Relaxed structures: Fd-3m ScNi2(111) on P63mc CdBr2(0001) [4H polytype]

3 cells of ScNi2(111) on 4 of CdBr2(0001), with [11-2] along [11-20]; the film is strained by −4.7% and −4.7% in the plane and +3.6% along its normal. The learned potential PET-MAD placed the film on the substrate, for up to three pairs of terminations. DFT then relaxed up to 6 Å on each side of the interface, with the rest of the substrate held and the rest of the film rigid, and the same atoms of each slab alone.

The interface (32 Br, 16 Cd, 36 Ni and 18 Sc atoms), relaxed in r2SCAN+rVV10:
102
Lattice="7.9799 0 0 -3.99 6.9108 0 0 0 50.4" pbc="T T F"
Br 0 2.3 7.226
Br 3.99 2.3 7.226
Br -1.995 5.755 7.226
Br 1.995 5.755 7.226
Cd 1.996 1.148 8.787
Cd 5.986 1.148 8.787
Cd 0.001 4.603 8.787
Cd 3.991 4.603 8.787
Br 1.995 3.451 10.348
Br 5.985 3.451 10.348
Br 0 6.907 10.348
Br 3.99 6.907 10.348
Br 1.995 1.152 13.49
Br 5.985 1.152 13.49
Br 0 4.607 13.49
Br 3.99 4.607 13.49
Cd 0 2.304 15.061
Cd 3.99 2.304 15.061
Cd -1.995 5.759 15.061
Cd 1.995 5.759 15.061
Br 0 0 16.632
Br 3.99 0 16.632
Br -1.995 3.455 16.632
Br 1.995 3.455 16.632
Br 0 2.304 19.797
Br 3.99 2.304 19.797
Br -1.995 5.759 19.797
Br 1.995 5.759 19.797
Cd 1.995 1.152 21.367
Cd 5.985 1.152 21.367
Cd 0 4.607 21.367
Cd 3.99 4.607 21.367
Br 0 0 22.938
Br 3.99 0 22.938
Br -1.995 3.455 22.938
Br 1.995 3.455 22.938
Br -0.005 4.586 26.02
Br 3.993 4.654 25.978
Br 1.903 0.996 26.062
Br 6.098 1.039 26.054
Cd 0.014 2.298 27.544
Cd 2.009 5.648 27.543
Cd 3.991 2.24 27.62
Cd -2.022 5.634 27.571
Br 3.965 6.784 29.25
Br -0.006 6.611 29.365
Br 1.782 3.394 29.457
Br -1.846 3.467 29.45
Sc 3.943 1.12 31.743
Sc -0.035 3.525 31.672
Sc 3.947 5.719 31.781
Ni -0.058 1.14 33.167
Ni 1.958 2.291 33.209
Ni 5.942 2.273 33.186
Ni 3.932 3.433 33.212
Ni -2.037 4.595 33.227
Ni 1.953 4.572 33.2
Ni -0.059 5.741 33.197
Ni -2.038 6.881 33.184
Ni 1.958 6.898 33.21
Sc 3.944 1.131 34.688
Sc -0.046 3.429 34.652
Sc 3.946 5.741 34.706
Ni 1.273 1.119 35.192
Ni 5.272 3.419 35.208
Ni 1.281 5.731 35.201
Sc 6.601 1.129 35.797
Sc 2.604 3.424 35.8
Sc -1.374 5.724 35.797
Ni 2.612 1.126 37.251
Ni 0.619 2.278 37.252
Ni 4.61 2.283 37.262
Ni -1.376 3.43 37.255
Ni 0.62 4.585 37.258
Ni 4.611 4.582 37.256
Ni 2.613 5.735 37.253
Ni -3.369 6.89 37.259
Ni 0.62 6.885 37.254
Sc 6.605 1.13 38.77
Sc 2.615 3.434 38.77
Sc -1.375 5.737 38.77
Ni 3.945 1.129 39.288
Ni -0.045 3.433 39.288
Ni 3.945 5.737 39.288
Sc 1.285 1.13 39.889
Sc 5.275 3.434 39.889
Sc 1.285 5.737 39.889
Ni 5.273 1.126 41.302
Ni -0.712 2.283 41.301
Ni 3.284 2.281 41.301
Ni 1.283 3.429 41.302
Ni -0.706 4.584 41.301
Ni 3.278 4.587 41.301
Ni -2.707 5.733 41.302
Ni -0.712 6.89 41.301
Ni 3.284 6.888 41.301
Sc 1.288 1.129 42.927
Sc 5.278 3.432 42.927
Sc 1.288 5.736 42.927
Ni 6.609 1.131 43.232
Ni 2.619 3.435 43.232
Ni -1.371 5.738 43.232

The strained slab of Fd-3m ScNi2(111) alone (36 Ni and 18 Sc atoms), relaxed in r2SCAN+rVV10:
54
Lattice="7.9799 0 0 -3.99 6.9108 0 0 0 25.6" pbc="T T F"
Sc 3.935 1.099 7.082
Sc -0.055 3.403 7.082
Sc 3.935 5.706 7.082
Ni -0.073 1.094 8.473
Ni 5.934 2.233 8.476
Ni 1.94 2.252 8.46
Ni 3.917 3.398 8.473
Ni 1.944 4.537 8.476
Ni -2.05 4.556 8.46
Ni -0.073 5.701 8.473
Ni -2.046 6.84 8.476
Ni 1.94 6.86 8.46
Sc 3.933 1.099 9.968
Sc -0.057 3.402 9.968
Sc 3.933 5.706 9.968
Ni 1.272 1.1 10.478
Ni 5.262 3.403 10.478
Ni 1.272 5.707 10.478
Sc 6.59 1.095 11.071
Sc 2.6 3.398 11.071
Sc -1.39 5.702 11.071
Ni 2.6 1.098 12.531
Ni 0.607 2.248 12.532
Ni 4.598 2.252 12.532
Ni -1.39 3.402 12.531
Ni 0.608 4.556 12.532
Ni 4.597 4.552 12.532
Ni 2.6 5.705 12.531
Ni -3.382 6.86 12.532
Ni 0.607 6.855 12.532
Sc 6.593 1.102 14.042
Sc 2.603 3.406 14.042
Sc -1.387 5.71 14.042
Ni 3.932 1.102 14.56
Ni -0.058 3.405 14.56
Ni 3.932 5.709 14.56
Sc 1.273 1.102 15.161
Sc 5.263 3.406 15.161
Sc 1.273 5.709 15.161
Ni 5.261 1.098 16.574
Ni -0.724 2.255 16.573
Ni 3.272 2.253 16.573
Ni 1.271 3.402 16.574
Ni -0.718 4.557 16.573
Ni 3.266 4.559 16.573
Ni -2.719 5.705 16.574
Ni -0.724 6.862 16.573
Ni 3.272 6.86 16.573
Sc 1.276 1.101 18.199
Sc 5.266 3.405 18.199
Sc 1.276 5.708 18.199
Ni 6.597 1.103 18.504
Ni 2.607 3.407 18.504
Ni -1.383 5.71 18.504

The interface (32 Br, 16 Cd, 36 Ni and 18 Sc atoms), relaxed in r2SCAN+rVV10:
102
Lattice="7.9799 0 0 -3.99 6.9108 0 0 0 50.4" pbc="T T F"
Br 0 2.3 7.473
Br 3.99 2.3 7.473
Br -1.995 5.755 7.473
Br 1.995 5.755 7.473
Cd 1.996 1.148 9.033
Cd 5.986 1.148 9.033
Cd 0.001 4.603 9.033
Cd 3.991 4.603 9.033
Br 1.995 3.451 10.594
Br 5.985 3.451 10.594
Br 0 6.907 10.594
Br 3.99 6.907 10.594
Br 1.995 1.152 13.737
Br 5.985 1.152 13.737
Br 0 4.607 13.737
Br 3.99 4.607 13.737
Cd 0 2.304 15.307
Cd 3.99 2.304 15.307
Cd -1.995 5.759 15.307
Cd 1.995 5.759 15.307
Br 0 0 16.878
Br 3.99 0 16.878
Br -1.995 3.455 16.878
Br 1.995 3.455 16.878
Br 0 2.304 20.043
Br 3.99 2.304 20.043
Br -1.995 5.759 20.043
Br 1.995 5.759 20.043
Cd 1.995 1.152 21.614
Cd 5.985 1.152 21.614
Cd 0 4.607 21.614
Cd 3.99 4.607 21.614
Br 0 0 23.184
Br 3.99 0 23.184
Br -1.995 3.455 23.184
Br 1.995 3.455 23.184
Br 1.956 1.121 26.348
Br 0.108 4.522 26.32
Br 5.972 1.103 26.355
Br 4.007 4.674 26.351
Cd -1.917 5.71 27.797
Cd -0.025 2.279 27.924
Cd 4.003 2.307 27.867
Cd 1.985 5.74 27.946
Br 7.902 0.045 29.584
Br 2.09 3.396 29.614
Br -1.903 3.539 29.623
Br -0.089 6.731 29.608
Sc -0.892 5.132 32.008
Sc 7.153 0.526 32.264
Sc 3.04 2.916 32.256
Ni 4.433 0.564 33.012
Ni 0.436 2.872 33.022
Ni 4.448 5.16 33.028
Sc 1.818 0.516 33.623
Sc 5.776 2.887 33.579
Sc 1.716 5.185 33.629
Ni 5.787 0.584 35.024
Ni -0.209 1.718 35.03
Ni 3.781 1.742 35.022
Ni 1.795 2.873 35.025
Ni 3.77 4.026 35.036
Ni 3.77 6.34 35.027
Ni -0.218 4.036 35.053
Ni -2.197 5.178 35.053
Ni -0.212 6.331 35.072
Sc 1.788 0.586 36.546
Sc 5.779 2.884 36.535
Sc 1.795 5.188 36.548
Ni 7.112 0.581 37.102
Ni 3.119 2.883 37.104
Ni -0.873 5.184 37.116
Sc 4.452 0.582 37.616
Sc 0.456 2.885 37.618
Sc 4.455 5.185 37.618
Ni 0.462 0.585 39.131
Ni 2.461 1.739 39.135
Ni 6.452 1.734 39.135
Ni 4.452 2.888 39.131
Ni -1.529 4.043 39.135
Ni 2.462 4.038 39.135
Ni 0.462 5.192 39.131
Ni -1.528 6.341 39.135
Ni 2.461 6.346 39.135
Sc 4.453 0.584 40.654
Sc 0.463 2.888 40.654
Sc 4.453 5.191 40.654
Ni 1.793 0.585 41.124
Ni 5.783 2.888 41.124
Ni 1.793 5.192 41.124
Sc 7.113 0.584 41.884
Sc 3.123 2.887 41.884
Sc -0.867 5.191 41.884
Ni 3.133 0.581 43.083
Ni 1.124 1.742 43.084
Ni 5.113 1.727 43.083
Ni -0.857 2.885 43.083
Ni 1.123 4.03 43.083
Ni 5.114 4.045 43.084
Ni 3.133 5.189 43.083
Ni -2.867 6.334 43.083
Ni 1.124 6.349 43.084

The strained slab of Fd-3m ScNi2(111) alone (36 Ni and 18 Sc atoms), relaxed in r2SCAN+rVV10:
54
Lattice="7.9799 0 0 -3.99 6.9108 0 0 0 24" pbc="T T F"
Sc 7.121 0.531 6.587
Sc 3.159 2.813 6.56
Sc -0.831 5.123 6.567
Ni 4.476 0.521 7.295
Ni 0.488 2.827 7.295
Ni 4.478 5.122 7.295
Sc 1.818 0.517 7.881
Sc 5.805 2.84 7.903
Sc 1.826 5.115 7.888
Ni 5.828 0.538 9.304
Ni -0.169 1.683 9.321
Ni 3.82 1.695 9.316
Ni 1.84 2.839 9.31
Ni -0.17 3.998 9.32
Ni 3.822 3.987 9.334
Ni -2.151 5.147 9.315
Ni -0.167 6.289 9.322
Ni 3.818 6.303 9.309
Sc 1.829 0.543 10.817
Sc 5.824 2.845 10.831
Sc 1.83 5.154 10.823
Ni 7.143 0.54 11.377
Ni 3.156 2.841 11.379
Ni -0.833 5.146 11.378
Sc 4.483 0.537 11.898
Sc 0.501 2.846 11.895
Sc 4.489 5.144 11.896
Ni 0.493 0.545 13.4
Ni 2.492 1.699 13.404
Ni 6.483 1.694 13.404
Ni 4.483 2.848 13.4
Ni -1.498 4.003 13.404
Ni 2.493 3.998 13.404
Ni 0.493 5.152 13.4
Ni -1.497 6.301 13.404
Ni 2.492 6.306 13.404
Sc 4.484 0.544 14.924
Sc 0.494 2.848 14.924
Sc 4.484 5.151 14.924
Ni 1.824 0.545 15.393
Ni 5.814 2.848 15.393
Ni 1.824 5.152 15.393
Sc 7.144 0.544 16.154
Sc 3.154 2.847 16.154
Sc -0.836 5.151 16.154
Ni 3.164 0.541 17.352
Ni 1.155 1.702 17.354
Ni 5.144 1.687 17.352
Ni -0.826 2.845 17.352
Ni 1.154 3.99 17.352
Ni 5.145 4.005 17.354
Ni 3.164 5.149 17.352
Ni -2.836 6.294 17.352
Ni 1.155 6.309 17.354

The interface (32 Br, 16 Cd, 36 Ni and 18 Sc atoms), relaxed in r2SCAN+rVV10:
102
Lattice="7.9799 0 0 -3.99 6.9108 0 0 0 50.4" pbc="T T F"
Br 0 2.3 7.584
Br 3.99 2.3 7.584
Br -1.995 5.755 7.584
Br 1.995 5.755 7.584
Cd 1.996 1.148 9.145
Cd 5.986 1.148 9.145
Cd 0.001 4.603 9.145
Cd 3.991 4.603 9.145
Br 1.995 3.451 10.706
Br 5.985 3.451 10.706
Br 0 6.907 10.706
Br 3.99 6.907 10.706
Br 1.995 1.152 13.848
Br 5.985 1.152 13.848
Br 0 4.607 13.848
Br 3.99 4.607 13.848
Cd 0 2.304 15.419
Cd 3.99 2.304 15.419
Cd -1.995 5.759 15.419
Cd 1.995 5.759 15.419
Br 0 0 16.989
Br 3.99 0 16.989
Br -1.995 3.455 16.989
Br 1.995 3.455 16.989
Br 0 2.304 20.154
Br 3.99 2.304 20.154
Br -1.995 5.759 20.154
Br 1.995 5.759 20.154
Cd 1.995 1.152 21.725
Cd 5.985 1.152 21.725
Cd 0 4.607 21.725
Cd 3.99 4.607 21.725
Br 0 0 23.296
Br 3.99 0 23.296
Br -1.995 3.455 23.296
Br 1.995 3.455 23.296
Br 2.023 1.135 26.362
Br 6.015 1.129 26.363
Br 0.024 4.588 26.363
Br 4.016 4.59 26.392
Cd 0.03 2.285 27.906
Cd 4.025 2.267 27.93
Cd 2.008 5.742 27.934
Cd -1.954 5.75 27.932
Br -1.957 3.437 29.538
Br 2.03 3.425 29.538
Br -3.962 6.896 29.539
Br 0.029 6.889 29.529
Ni -1.915 3.391 32.122
Ni 2.073 3.41 32.107
Ni -3.892 6.853 32.105
Ni 2.109 1.096 32.24
Ni 6.061 1.075 32.239
Ni 4.061 2.233 32.25
Ni 0.074 4.575 32.248
Ni -1.886 5.7 32.254
Ni 2.074 5.726 32.257
Sc 0.087 2.243 33.386
Sc 4.074 4.547 33.397
Sc 0.085 6.854 33.508
Ni 5.432 2.281 34.164
Ni 1.441 4.504 34.165
Ni -2.625 6.856 34.161
Sc 2.739 2.257 34.683
Sc -1.249 4.537 34.685
Sc 2.76 6.853 34.684
Ni 0.755 1.098 36.2
Ni 4.745 1.1 36.182
Ni -1.242 2.248 36.2
Ni 0.753 3.401 36.204
Ni 4.742 3.4 36.196
Ni 2.747 4.555 36.203
Ni -3.236 5.705 36.203
Ni 0.754 5.701 36.173
Ni -1.245 6.856 36.173
Sc 2.753 2.258 37.68
Sc -1.237 4.562 37.68
Sc 2.753 6.866 37.68
Ni 0.096 2.25 38.227
Ni 4.086 4.553 38.227
Ni 0.096 6.857 38.227
Sc 5.407 2.268 38.791
Sc 1.418 4.572 38.791
Sc -2.572 6.875 38.791
Ni -0.589 1.099 40.281
Ni 3.397 1.098 40.276
Ni 1.391 2.255 40.286
Ni -0.593 3.402 40.276
Ni 3.401 3.403 40.281
Ni -2.599 4.559 40.286
Ni -0.589 5.707 40.281
Ni 3.397 5.705 40.276
Ni 1.391 6.862 40.286
Sc 5.417 2.267 41.769
Sc 1.427 4.571 41.769
Sc -2.563 6.874 41.769
Ni 2.743 2.251 42.317
Ni -1.247 4.554 42.317
Ni 2.743 6.858 42.317
Sc 0.085 2.256 42.872
Sc 4.075 4.56 42.872
Sc 0.085 6.864 42.872

The strained slab of Fd-3m ScNi2(111) alone (36 Ni and 18 Sc atoms), relaxed in r2SCAN+rVV10:
54
Lattice="7.9799 0 0 -3.99 6.9108 0 0 0 24" pbc="T T F"
Ni 2.09 1.094 6.64
Ni 6.078 1.081 6.64
Ni 4.073 2.239 6.638
Ni -1.901 3.397 6.639
Ni 2.089 3.385 6.639
Ni 0.083 4.544 6.638
Ni -1.901 5.689 6.64
Ni 2.088 5.701 6.639
Ni -3.907 6.847 6.638
Sc 0.089 2.239 7.843
Sc 4.079 4.542 7.842
Sc 0.089 6.846 7.851
Ni 5.408 2.238 8.592
Ni 1.417 4.543 8.591
Ni -2.571 6.846 8.592
Sc 2.748 2.242 9.11
Sc -1.242 4.541 9.11
Sc 2.751 6.847 9.11
Ni 0.756 1.088 10.623
Ni 4.746 1.092 10.629
Ni -1.243 2.242 10.624
Ni 0.756 3.396 10.629
Ni 4.745 3.391 10.623
Ni 2.747 4.546 10.624
Ni -3.234 5.699 10.629
Ni 0.756 5.695 10.624
Ni -1.243 6.85 10.625
Sc 2.751 2.249 12.113
Sc -1.239 4.553 12.113
Sc 2.751 6.856 12.113
Ni 0.094 2.24 12.66
Ni 4.084 4.544 12.66
Ni 0.094 6.848 12.66
Sc 5.406 2.259 13.224
Sc 1.416 4.563 13.224
Sc -2.574 6.866 13.224
Ni -0.591 1.09 14.714
Ni 3.395 1.089 14.71
Ni 1.389 2.246 14.719
Ni -0.595 3.393 14.71
Ni 3.399 3.394 14.714
Ni -2.601 4.55 14.719
Ni -0.591 5.697 14.714
Ni 3.395 5.696 14.71
Ni 1.389 6.853 14.719
Sc 5.415 2.258 16.202
Sc 1.425 4.561 16.202
Sc -2.565 6.865 16.202
Ni 2.742 2.242 16.75
Ni -1.248 4.545 16.75
Ni 2.742 6.849 16.75
Sc 0.083 2.247 17.306
Sc 4.073 4.551 17.306
Sc 0.083 6.855 17.306
